Relaxed surfaces of SiAc2MgN4 (I-4)

Miller indices refer to the conventional cell with roughly a = 5.8 Å, c = 7.3 Å. A slab's termination, or an adsorbate's site, needn't be the most stable one. Unless it was free, the lattice is the bulk crystal's, which may come from another functional.

A (101) slab (12 Ac, 6 Mg, 24 N and 6 Si atoms), relaxed in r2SCAN+rVV10 with the first 18 atoms held:
48
Lattice="5.7378 0 0 0 9.2924 0 0 0 29.34" pbc="T T F"
N 3.788 3.407 12.413
N 0.919 8.053 12.413
Ac 0 1.872 12.811
Ac 2.869 6.519 12.811
N 1.609 4.558 13.752
N 4.478 9.204 13.752
Si 2.869 3.31 13.939
Si 0 7.956 13.939
N 1.95 1.85 14.396
N 4.819 6.497 14.396
Mg 2.869 0.101 15.068
Mg 0 4.747 15.068
N 4.129 3.424 15.197
N 1.26 8.07 15.197
Ac 0 1.538 16.196
Ac 2.869 6.184 16.196
N 0.919 4.51 16.927
N 3.788 9.156 16.927
N 0.699 2.362 7.859
Ac 0.328 4.695 7.978
Ac 2.711 0.991 8.278
N 1.814 8.206 9.201
Si 0.031 2.174 9.499
N 4.89 3.711 9.672
Si 2.661 6.85 9.708
N 1.871 5.349 9.853
N 4.693 0.891 9.972
Mg 0 8.376 10.358
N 1.515 2.062 10.462
Mg 2.977 3.613 10.525
N 4.133 6.994 10.52
Ac 5.696 5.142 11.681
Ac 2.897 0.421 11.76
Ac 2.847 2.666 17.508
Ac 0.008 7.523 17.61
N 1.359 0.482 18.23
N 2.43 7.174 18.375
Si 2.867 8.848 18.399
Si 0.426 4.26 18.607
N 5.02 2.939 18.682
Mg 5.558 1.121 19.351
N 1.953 3.882 19.459
N 5.531 5.65 19.544
N 4.017 9.141 19.71
Mg 1.883 5.968 19.923
Ac 3.858 3.863 20.863
Ac 4.716 7.407 21.212
N 3.047 5.957 21.576

A (110) slab (12 Ac, 6 Mg, 24 N and 6 Si atoms), relaxed in r2SCAN+rVV10 with the first 20 atoms held:
48
Lattice="7.3093 0 0 0 8.1145 0 0 0 27.9718" pbc="T T F"
Mg 1.827 2.029 11.957
Ac 5.482 2.029 11.957
Ac 1.827 6.086 11.957
Mg 5.482 6.086 11.957
N 2.789 3.816 12.445
N 6.443 7.873 12.445
N 0.866 1.541 13.744
N 4.521 5.598 13.744
Si 0 0 13.986
Ac 3.655 0 13.986
Ac 0 4.057 13.986
Si 3.655 4.057 13.986
N 4.521 2.517 14.227
N 0.866 6.574 14.227
N 6.443 0.242 15.527
N 2.789 4.299 15.527
Ac 1.827 2.029 16.015
Mg 5.482 2.029 16.015
Mg 1.827 6.086 16.015
Ac 5.482 6.086 16.015
Ac 5.644 5.972 8.308
Mg 5.07 1.818 8.475
N 3.156 1.168 8.787
N 5.472 3.649 9.197
N 5.654 0.143 9.417
N 0.507 5.377 9.383
Ac 0.881 0.268 9.493
Ac 2.78 3.837 9.533
N 3.716 6.314 9.824
Si 3.919 8.068 9.877
Si 6.999 3.981 10.096
N 0.684 2.545 10.226
N 3.157 0.403 11.442
N 6.61 4.435 11.706
N 6.61 3.679 16.266
N 3.157 7.712 16.53
N 0.684 5.57 17.746
Si 6.999 4.133 17.876
Si 3.919 0.047 18.095
N 3.716 1.8 18.148
Ac 2.78 4.277 18.439
Ac 0.881 7.847 18.479
N 0.507 2.738 18.589
N 5.654 7.971 18.555
N 5.472 4.465 18.775
N 3.156 6.947 19.184
Mg 5.07 6.296 19.496
Ac 5.644 2.143 19.664

A (211) slab (20 Ac, 10 Mg, 40 N and 10 Si atoms), relaxed in r2SCAN+rVV10 with the first 30 atoms held:
80
Lattice="9.2924 0 0 -2.2065 10.6959 0 0 0 27.9058" pbc="T T F"
Si 3.543 0.731 12.137
Si 2.44 6.079 12.137
N 2.554 4.342 12.526
N 1.451 9.69 12.526
Ac 6.752 1.683 12.742
Ac 5.649 7.031 12.742
Ac 0.668 2.635 13.348
Ac -0.435 7.983 13.348
N 5.627 4.647 13.538
N 4.523 9.995 13.538
N 0.145 0.026 13.595
N -0.958 5.374 13.595
N 3.64 1.526 13.731
N 2.537 6.874 13.731
Mg 3.877 3.588 13.953
Mg 2.774 8.936 13.953
Si 7.086 4.54 14.558
Si 5.983 9.888 14.558
N 7.2 2.803 14.947
N 6.097 8.151 14.947
Ac 2.106 0.144 15.164
Ac 1.002 5.492 15.164
Ac 5.314 1.096 15.769
Ac 4.211 6.444 15.769
N 0.98 3.108 15.959
N 3.688 3.835 16.017
N -0.123 8.456 15.959
N 2.585 9.183 16.017
N 7.183 5.335 16.152
N 6.08 10.683 16.152
Ac 5.388 10.106 7.856
Ac 7.144 4.898 8.049
N -0.763 7.446 8.726
N -0.141 3.705 8.84
N 3.153 10.041 8.751
Ac 1.276 5.987 8.864
N 3.56 4.745 9.059
N 5.671 8.165 9.064
N 6.532 2.913 9.151
Mg 5.375 1.29 9.267
Mg 4.544 6.534 9.41
Si 8.096 2.504 9.782
Si 7.154 7.568 9.795
N 8.197 0.719 9.874
Ac 0.522 9.249 10.034
Ac 1.908 2.973 10.079
N 6.708 5.899 10.299
Ac 5.016 4.065 10.973
Ac 4.002 9.392 10.95
N 2.039 0.85 11.216
N 4.801 1.387 11.168
N 0.931 6.372 11.224
N 3.717 6.853 11.217
N 7.528 8.534 11.219
N 8.518 3.017 11.413
Mg -2.002 10.604 11.445
Mg -0.813 5.141 11.507
Mg 7.395 7.389 16.221
Mg 8.55 2.094 16.323
Si 2.378 3.136 16.978
Si 1.381 8.357 16.95
N 1.703 6.685 17.145
N 2.662 1.482 17.658
Ac 4.7 9.236 17.756
Ac 5.632 3.756 17.88
Ac -0.5 5.292 18.189
N 7.032 7.684 18.276
Ac -1.101 9.697 18.323
N 5.927 1.062 18.389
N 8.216 2.794 18.387
N 4.509 6.569 18.36
N 1.984 4.019 18.526
N 1.226 9.146 18.511
Mg 4.073 0.306 18.58
Mg 2.713 5.874 18.6
Si 7.512 1.349 18.885
Si 6.053 6.535 18.968
N 8.554 0.254 19.539
N 6.706 5.157 19.576
Ac 1.093 2.228 19.655

A (110) slab (20 Ac, 10 Mg, 40 N and 10 Si atoms), relaxed in r2SCAN+rVV10 with the first 28 atoms held:
80
Lattice="7.3093 0 0 0 8.1145 0 0 0 36.0863" pbc="T T F"
N 4.521 2.517 14.227
N 0.866 6.574 14.227
N 6.443 0.242 15.527
N 2.789 4.299 15.527
Ac 1.827 2.029 16.015
Mg 5.482 2.029 16.015
Mg 1.827 6.086 16.015
Ac 5.482 6.086 16.015
N 6.443 3.816 16.503
N 2.789 7.873 16.503
N 4.521 1.541 17.802
N 0.866 5.598 17.802
Ac 0 0 18.043
Si 3.655 0 18.043
Si 0 4.057 18.043
Ac 3.655 4.057 18.043
N 0.866 2.517 18.285
N 4.521 6.574 18.285
N 2.789 0.242 19.584
N 6.443 4.299 19.584
Mg 1.827 2.029 20.072
Ac 5.482 2.029 20.072
Ac 1.827 6.086 20.072
Mg 5.482 6.086 20.072
N 2.789 3.816 20.56
N 6.443 7.873 20.56
N 0.866 1.541 21.859
N 4.521 5.598 21.859
Mg 5.26 1.89 8.414
Ac 5.892 6.07 8.364
N 3.402 1.128 8.613
N 5.677 3.718 9.149
Ac 1.182 0.46 9.256
N 0.73 5.419 9.427
N 5.865 0.273 9.501
Ac 3.037 3.953 9.743
Si 4.114 0.017 9.864
N 3.973 6.368 9.907
Si 7.177 4.035 10.108
N 0.848 2.588 10.231
N 3.281 0.577 11.33
N 6.72 4.513 11.707
Ac 5.758 1.894 11.788
Ac 1.669 6.248 11.894
Mg 5.407 6.064 11.99
Mg 1.971 2.092 12.067
N 2.647 3.989 12.464
N 6.185 7.848 12.689
N 0.918 1.424 13.65
N 4.514 5.588 13.765
Ac 3.803 0.037 13.995
Ac 0.047 4.075 14.037
Si 3.648 4.077 13.973
Si 7.279 8.083 14.02
Ac 0.047 4.039 22.05
Si 7.279 0.032 22.066
Si 3.648 4.037 22.114
Ac 3.803 8.078 22.091
N 4.514 2.526 22.321
N 0.918 6.691 22.436
N 6.185 0.267 23.397
N 2.647 4.126 23.622
Mg 1.971 6.022 24.02
Mg 5.407 2.051 24.096
Ac 1.669 1.867 24.192
Ac 5.758 6.221 24.299
N 6.72 3.602 24.379
N 3.281 7.538 24.756
N 0.848 5.526 25.855
Si 7.177 4.08 25.978
N 3.973 1.746 26.179
Si 4.114 8.097 26.223
Ac 3.037 4.161 26.343
N 5.865 7.842 26.585
N 0.73 2.696 26.66
Ac 1.182 7.654 26.83
N 5.677 4.396 26.937
N 3.402 6.986 27.474
Ac 5.892 2.044 27.722
Mg 5.26 6.224 27.672

A (211) slab (32 Ac, 16 Mg, 64 N and 16 Si atoms), relaxed in r2SCAN+rVV10 with the first 46 atoms held:
128
Lattice="9.2924 0 0 -2.2065 10.6959 0 0 0 35.1694" pbc="T T F"
Si 7.086 4.54 14.558
Si 5.983 9.888 14.558
N 7.2 2.803 14.947
N 6.097 8.151 14.947
Ac 2.106 0.144 15.164
Ac 1.002 5.492 15.164
Ac 5.314 1.096 15.769
Ac 4.211 6.444 15.769
N 0.98 3.108 15.959
N 3.688 3.835 16.017
N -0.123 8.456 15.959
N 2.585 9.183 16.017
N 7.183 5.335 16.152
N 6.08 10.683 16.152
Mg 8.523 2.049 16.374
Mg 7.42 7.397 16.374
Si 2.44 3.001 16.979
Si 1.337 8.349 16.979
N 2.554 1.264 17.368
N 1.451 6.612 17.368
Ac 5.649 3.953 17.585
Ac 4.545 9.301 17.585
Ac -0.435 4.905 18.19
Ac -1.538 10.253 18.19
N 5.627 1.569 18.38
N 8.334 2.296 18.438
N 4.523 6.917 18.38
N 7.231 7.644 18.438
N 2.537 3.796 18.573
N 1.433 9.144 18.573
Mg 3.877 0.51 18.795
Mg 2.774 5.857 18.795
Si 7.086 1.462 19.401
Si 5.983 6.81 19.401
N 6.097 5.073 19.79
N 4.994 10.421 19.79
Ac 1.002 2.414 20.006
Ac -0.101 7.762 20.006
Ac 4.211 3.366 20.611
Ac 3.108 8.714 20.611
N 0.98 0.03 20.802
N -0.123 5.378 20.802
N 3.688 0.757 20.859
N 2.585 6.105 20.859
N 7.183 2.257 20.994
N 6.08 7.605 20.994
Ac 5.483 10.057 7.869
Ac 7.249 4.879 8.025
N -0.536 7.539 8.572
N 0.046 3.745 8.768
Ac 1.408 6.004 8.799
N 3.21 10.034 8.868
N 3.779 4.81 9.049
N 5.882 8.146 9.045
N 6.731 2.919 9.193
Mg 5.6 1.298 9.373
Mg 4.717 6.581 9.454
N 8.467 0.73 9.723
Si 8.336 2.509 9.714
Si 7.422 7.595 9.703
Ac 0.632 9.561 9.68
Ac 2.12 2.999 10.032
N 7.011 5.919 10.254
Ac 5.185 4.126 11.01
N -1.419 8.597 11.063
Ac 4.054 9.339 11.091
N 4.928 1.508 11.225
N 1.139 6.329 11.2
N 2.182 0.916 11.297
N -0.465 2.966 11.338
N 4.003 6.805 11.346
Mg -1.84 10.616 11.41
Mg -0.604 5.049 11.453
Si 2.63 6.049 12.146
Si 3.699 0.731 12.172
N 1.735 9.665 12.261
N 2.715 4.282 12.383
Ac 6.996 1.713 12.729
Ac 6.116 7.033 12.714
Ac 0.088 7.936 12.947
Ac 0.959 2.619 13.283
N 0.087 0.044 13.523
N -0.944 5.299 13.536
N 5.591 4.826 13.693
N 2.553 6.865 13.736
N 4.48 10.16 13.685
N 3.735 1.48 13.776
Mg 3.971 3.599 13.975
Mg 2.893 8.938 14.003
Mg 6.335 9.564 20.979
Mg 7.43 4.361 21.288
Si 1.294 5.303 21.838
Si 0.319 10.571 21.763
N 0.754 8.913 22.005
N 1.417 3.582 22.251
Ac 5.835 0.918 22.407
Ac 4.66 6.322 22.522
Ac -1.238 7.455 23.098
N 3.772 8.841 23.116
Ac -0.039 1.087 23.236
N 2.398 0.642 23.346
N 4.56 3.525 23.306
Mg 2.722 2.677 23.432
N 6.917 5.17 23.439
N 1.103 6.125 23.454
Mg 1.865 8.086 23.525
N 7.129 2.359 23.982
N 6.466 9.428 24.022
Si 6.101 3.731 24.123
Si 4.816 8.988 24.495
Ac -0.13 4.298 24.753
Ac 3.831 0.344 25.321
N 4.828 7.364 25.366
N 2.083 2.821 25.464
N 1.265 8.642 25.484
Mg 6.469 6.041 25.559
N -1.021 6.927 25.737
N 4.192 10.129 25.744
Mg 7.082 1.461 25.789
N 5.908 4.095 25.834
Ac 3.529 4.728 25.779
Si 0.627 7.141 25.931
N 8.998 1.388 26.08
Si 1.298 1.659 26.375
Ac -1.942 9.483 26.363
N 1.744 6.218 26.752
N 2.114 0.353 27.009
Ac 3.25 8.226 27.041

A (130) slab (24 Ac, 12 Mg, 48 N and 12 Si atoms), relaxed in r2SCAN+rVV10 with the first 36 atoms held:
96
Lattice="7.3093 0 0 0 18.1446 0 0 0 26.6868" pbc="T T F"
Ac 1.827 8.165 11.529
Mg 5.482 8.165 11.529
Mg 1.827 17.237 11.529
Ac 5.482 17.237 11.529
N 4.521 3.957 11.963
N 0.866 13.03 11.963
N 6.443 1.341 12.108
N 2.789 10.414 12.108
Ac 0 5.443 12.436
Si 3.655 5.443 12.436
Si 0 14.516 12.436
Ac 3.655 14.516 12.436
N 2.789 0.473 12.765
N 6.443 9.545 12.765
N 4.521 6.929 12.909
N 0.866 16.002 12.909
Ac 1.827 2.722 13.343
Mg 5.482 2.722 13.343
Mg 1.827 11.794 13.343
Ac 5.482 11.794 13.343
N 0.866 7.586 13.778
N 4.521 16.659 13.778
N 2.789 4.97 13.922
N 6.443 14.043 13.922
Ac 0 0 14.251
Si 3.655 0 14.251
Si 0 9.072 14.251
Ac 3.655 9.072 14.251
N 6.443 4.102 14.579
N 2.789 13.174 14.579
N 4.521 1.486 14.724
N 0.866 10.558 14.724
Mg 1.827 6.351 15.158
Ac 5.482 6.351 15.158
Ac 1.827 15.423 15.158
Mg 5.482 15.423 15.158
Ac 1.056 2.651 7.97
Mg 4.768 1.557 8.145
Ac 3.329 9.143 8.152
N 4.792 15.1 8.38
N 0.533 5.013 8.541
N 3.366 3.111 8.594
Ac 7.228 15.972 8.805
N 1.492 7.89 8.879
Ac 2.615 13.423 8.912
N 0.247 13.484 8.905
N 4.327 17.945 8.977
Si 3.896 16.334 9.066
Si 0.497 6.602 9.158
N 6.264 2.297 9.293
N 2.479 11.03 9.316
Ac 5.355 4.614 9.456
Mg 5.667 13.697 9.75
Mg 2.095 4.446 9.914
N 4.487 9.36 10.136
N 0.515 18.118 10.086
N 2.845 15.812 10.302
N 6.682 6.744 10.428
Ac 0.202 11.257 10.379
Si 7.289 1.552 10.598
N 1.266 2.746 10.736
Si 3.664 10.815 10.657
Ac 3.684 1.75 10.782
N 4.577 12.318 10.832
N 6.168 15.018 11.21
N 2.434 5.801 11.259
N 6.088 8.715 15.428
N 2.514 17.642 15.477
N 0.922 2.197 15.855
Ac 0.029 12.766 15.905
Si 0.009 3.701 16.029
N 4.921 11.769 15.95
Si 3.635 12.964 16.088
Ac 3.856 3.259 16.308
N 3.028 7.772 16.259
N 6.5 16.848 16.385
N 0.833 5.156 16.551
N 4.169 14.542 16.6
Mg 5.75 10.07 16.773
Mg 2.012 0.819 16.937
Ac 1.701 9.901 17.23
N 6.134 3.486 17.371
N 2.61 12.219 17.394
Si 4.152 7.914 17.528
Si 0.241 16.326 17.621
N 0.672 14.715 17.71
N 3.901 1.031 17.782
Ac 6.27 1.093 17.775
N 5.147 6.625 17.808
Ac 3.574 16.689 17.882
N 4.188 9.503 18.146
N 7.02 11.405 18.093
N 1.137 17.56 18.306
Ac 6.984 5.372 18.535
Mg 1.113 12.959 18.541
Ac 4.711 11.865 18.716

A (130) slab (36 Ac, 18 Mg, 72 N and 18 Si atoms), relaxed in r2SCAN+rVV10 with the first 52 atoms held:
144
Lattice="7.3093 0 0 0 18.1446 0 0 0 32.1301" pbc="T T F"
Ac 1.827 2.722 13.343
Mg 5.482 2.722 13.343
Mg 1.827 11.794 13.343
Ac 5.482 11.794 13.343
N 0.866 7.586 13.778
N 4.521 16.659 13.778
N 2.789 4.97 13.922
N 6.443 14.043 13.922
Ac 0 0 14.251
Si 3.655 0 14.251
Si 0 9.072 14.251
Ac 3.655 9.072 14.251
N 6.443 4.102 14.579
N 2.789 13.174 14.579
N 4.521 1.486 14.724
N 0.866 10.558 14.724
Mg 1.827 6.351 15.158
Ac 5.482 6.351 15.158
Ac 1.827 15.423 15.158
Mg 5.482 15.423 15.158
N 0.866 2.143 15.592
N 4.521 11.215 15.592
N 6.443 8.599 15.737
N 2.789 17.672 15.737
Si 0 3.629 16.065
Ac 3.655 3.629 16.065
Ac 0 12.701 16.065
Si 3.655 12.701 16.065
N 2.789 7.731 16.394
N 6.443 16.803 16.394
N 0.866 5.115 16.538
N 4.521 14.187 16.538
Mg 1.827 0.907 16.972
Ac 5.482 0.907 16.972
Ac 1.827 9.98 16.972
Mg 5.482 9.98 16.972
N 4.521 5.772 17.407
N 0.866 14.844 17.407
N 6.443 3.156 17.551
N 2.789 12.228 17.551
Ac 0 7.258 17.88
Si 3.655 7.258 17.88
Si 0 16.33 17.88
Ac 3.655 16.33 17.88
N 2.789 2.287 18.208
N 6.443 11.36 18.208
N 4.521 8.744 18.353
N 0.866 17.816 18.353
Ac 1.827 4.536 18.787
Mg 5.482 4.536 18.787
Mg 1.827 13.608 18.787
Ac 5.482 13.608 18.787
Ac 1.083 2.612 8.047
Ac 3.388 9.241 8.062
Mg 4.762 1.578 8.196
N 4.768 15.166 8.317
N 3.392 3.131 8.639
N 0.573 4.966 8.585
Ac 2.648 13.368 8.608
N 1.802 7.713 8.753
N 0.265 13.443 8.823
Ac 0.033 16.009 8.857
Si 3.813 16.356 8.994
N 4.188 17.985 9.021
Si 0.644 6.574 9.119
N 6.235 2.315 9.378
N 2.377 11.006 9.362
Ac 5.389 4.676 9.476
Mg 5.627 13.812 9.631
Mg 2.146 4.424 9.971
N 2.587 15.747 10.024
N 4.469 9.435 10.087
N 0.412 18.125 10.101
N 6.839 6.929 10.344
Ac 0.132 11.479 10.322
Si 3.662 10.909 10.629
N 4.5 12.434 10.589
Si 7.267 1.567 10.656
N 1.304 2.693 10.722
Ac 3.695 1.765 10.82
N 6.204 15.029 11.149
N 2.327 5.827 11.314
Ac 2.017 8.263 11.31
Mg 5.565 8.268 11.418
Mg 1.709 17.218 11.446
Ac 5.44 17.207 11.558
N 4.516 4.052 11.818
N 0.957 13.122 11.971
N 6.524 1.37 12.225
N 3.064 10.571 12.236
Ac 3.307 14.35 12.215
Si 3.6 5.472 12.453
Ac 0.072 5.607 12.472
Si 7.276 14.526 12.456
N 2.693 0.424 12.801
N 4.517 6.947 12.757
N 6.336 9.55 12.865
N 0.897 15.979 12.86
N 2.693 6.834 19.329
N 0.897 9.424 19.27
N 6.336 15.853 19.265
N 4.517 0.311 19.373
Ac 0.072 1.651 19.658
Si 3.6 1.786 19.678
Si 7.276 10.876 19.674
N 6.524 5.888 19.905
Ac 3.307 11.053 19.915
N 3.064 14.831 19.894
N 0.957 12.28 20.159
N 4.516 3.206 20.312
Ac 5.44 8.196 20.573
Mg 1.709 8.185 20.684
Mg 5.565 17.135 20.712
N 2.327 1.431 20.816
Ac 2.017 17.139 20.82
N 6.204 10.373 20.981
Ac 3.695 5.493 21.31
N 1.304 4.565 21.408
Si 7.267 5.691 21.474
N 4.5 12.968 21.541
Si 3.662 14.494 21.501
N 6.839 0.329 21.787
Ac 0.132 13.923 21.808
N 0.412 7.278 22.029
N 4.469 15.968 22.043
N 2.587 9.655 22.106
Mg 2.146 2.834 22.159
Mg 5.627 11.591 22.499
Ac 5.389 2.581 22.654
N 6.235 4.943 22.752
N 2.377 14.397 22.768
Si 0.644 0.684 23.011
N 4.188 7.418 23.109
Si 3.813 9.047 23.137
Ac 0.033 9.394 23.273
N 0.265 11.96 23.307
N 1.802 17.69 23.377
N 0.573 2.292 23.545
N 3.392 4.127 23.491
Ac 2.648 12.035 23.522
N 4.768 10.236 23.813
Mg 4.762 5.68 23.935
Ac 1.083 4.645 24.083
Ac 3.388 16.161 24.068
